Relaxed surfaces of MgTa2O6 (P42/mnm)

Miller indices refer to the conventional cell with roughly a = 4.7 Å, c = 9.2 Å. A slab's termination, or an adsorbate's site, needn't be the most stable one. Unless it was free, the lattice is the bulk crystal's, which may come from another functional.

A (110) slab (6 Mg, 36 O and 12 Ta atoms), relaxed in r2SCAN:
54
Lattice="6.6809 0 0 0 9.1912 0 0 0 24.2844" pbc="T T F"
O 0 0 7.498
O 0 2.968 7.507
O 0 6.223 7.507
Ta 0 1.564 8.631
O 2.076 1.633 8.64
O 4.605 1.633 8.64
Mg 0 4.596 8.618
O 2.117 4.596 8.645
O 4.563 4.596 8.645
Ta 0 7.628 8.631
O 2.076 7.558 8.64
O 4.605 7.558 8.64
Mg 3.34 0 8.816
Ta 3.34 3.043 8.959
Ta 3.34 6.148 8.959
O 0 0 10.069
O 0 2.932 10.187
O 0 6.259 10.187
O 3.34 3.035 10.81
O 3.34 6.156 10.81
O 3.34 0 10.865
Mg 0 0 12.142
Ta 3.34 1.488 12.142
O 1.415 1.634 12.142
O 5.265 1.634 12.142
Ta 0 3.069 12.142
O 1.284 4.596 12.142
Mg 3.34 4.596 12.142
O 5.397 4.596 12.142
Ta 0 6.122 12.142
O 1.415 7.557 12.142
O 5.265 7.557 12.142
Ta 3.34 7.703 12.142
O 3.34 0 13.42
O 3.34 3.035 13.474
O 3.34 6.156 13.474
O 0 2.932 14.097
O 0 6.259 14.097
O 0 0 14.215
Ta 3.34 3.043 15.326
Ta 3.34 6.148 15.326
Mg 3.34 0 15.469
O 2.076 1.633 15.644
O 4.605 1.633 15.644
O 2.117 4.596 15.639
O 4.563 4.596 15.639
O 2.076 7.558 15.644
O 4.605 7.558 15.644
Ta 0 1.564 15.653
Mg 0 4.596 15.667
Ta 0 7.628 15.653
O 0 0 16.786
O 0 2.968 16.777
O 0 6.223 16.777

A (110) slab with H added as an adsorbate (1 H, 6 Mg, 36 O and 12 Ta atoms, net moment 1 μB), relaxed in r2SCAN with the first 34 atoms held:
55
Lattice="6.6809 0 0 0 9.1912 0 0 0 24.2844" pbc="T T F"
O 0 0 6.248
O 0 2.968 6.257
O 0 6.223 6.257
Ta 0 1.564 7.381
O 2.076 1.633 7.39
O 4.605 1.633 7.39
Mg 0 4.596 7.368
O 2.117 4.596 7.395
O 4.563 4.596 7.395
Ta 0 7.628 7.381
O 2.076 7.558 7.39
O 4.605 7.558 7.39
Mg 3.34 0 7.566
Ta 3.34 3.043 7.709
Ta 3.34 6.148 7.709
O 0 0 8.819
O 0 2.932 8.937
O 0 6.259 8.937
O 3.34 0 9.615
O 3.34 3.035 9.56
O 3.34 6.156 9.56
Mg 0 0 10.892
Ta 3.34 1.488 10.892
O 1.415 1.634 10.892
O 5.265 1.634 10.892
Ta 0 3.069 10.892
O 1.284 4.596 10.892
Mg 3.34 4.596 10.892
O 5.397 4.596 10.892
Ta 0 6.122 10.892
O 1.415 7.557 10.892
O 5.265 7.557 10.892
Ta 3.34 7.703 10.892
O 3.34 0 12.17
O 3.342 3.094 12.263
O 3.344 6.099 12.258
O 6.675 2.95 12.923
O 0.001 6.236 12.935
O 6.665 9.152 12.964
Ta 3.336 3.082 14.083
Ta 3.33 6.151 14.076
Mg 3.337 0.028 14.155
Ta 6.677 7.766 14.247
O 2.055 1.663 14.429
O 4.615 1.662 14.432
O 2.098 4.622 14.444
Mg 6.676 4.641 14.364
O 2.039 7.579 14.391
O 4.631 7.57 14.418
Ta 6.675 1.692 14.48
O 4.566 4.624 14.468
O 6.675 0.024 15.516
O 6.673 3.051 15.626
O 0.023 6.234 15.617
H 6.376 6.233 16.515

A (110) slab (6 Mg, 36 O and 12 Ta atoms), relaxed in HSE06+D4 with the first 34 atoms held:
54
Lattice="6.6809 0 0 0 9.1912 0 0 0 24.2844" pbc="T T F"
O 0 0 6.248
O 0 2.968 6.257
O 0 6.223 6.257
Ta 0 1.564 7.381
O 2.076 1.633 7.39
O 4.605 1.633 7.39
Mg 0 4.596 7.368
O 2.117 4.596 7.395
O 4.563 4.596 7.395
Ta 0 7.628 7.381
O 2.076 7.558 7.39
O 4.605 7.558 7.39
Mg 3.34 0 7.566
Ta 3.34 3.043 7.709
Ta 3.34 6.148 7.709
O 0 0 8.819
O 0 2.932 8.937
O 0 6.259 8.937
O 3.34 0 9.615
O 3.34 3.035 9.56
O 3.34 6.156 9.56
Mg 0 0 10.892
Ta 3.34 1.488 10.892
O 1.415 1.634 10.892
O 5.265 1.634 10.892
Ta 0 3.069 10.892
O 1.284 4.596 10.892
Mg 3.34 4.596 10.892
O 5.397 4.596 10.892
Ta 0 6.122 10.892
O 1.415 7.557 10.892
O 5.265 7.557 10.892
Ta 3.34 7.703 10.892
O 3.34 0 12.17
O 3.34 3.028 12.223
O 3.34 6.163 12.223
O 0 2.928 12.835
O 0 6.264 12.835
O 0 0 12.96
Ta 3.34 3.041 14.072
Ta 3.34 6.15 14.072
Mg 3.34 0 14.209
Ta 0 1.562 14.383
O 2.076 1.636 14.379
O 4.605 1.636 14.379
Mg 0 4.596 14.399
O 2.125 4.596 14.374
O 4.556 4.596 14.374
Ta 0 7.63 14.383
O 2.076 7.555 14.379
O 4.605 7.555 14.379
O 0 0 15.512
O 0 2.965 15.499
O 0 6.226 15.499
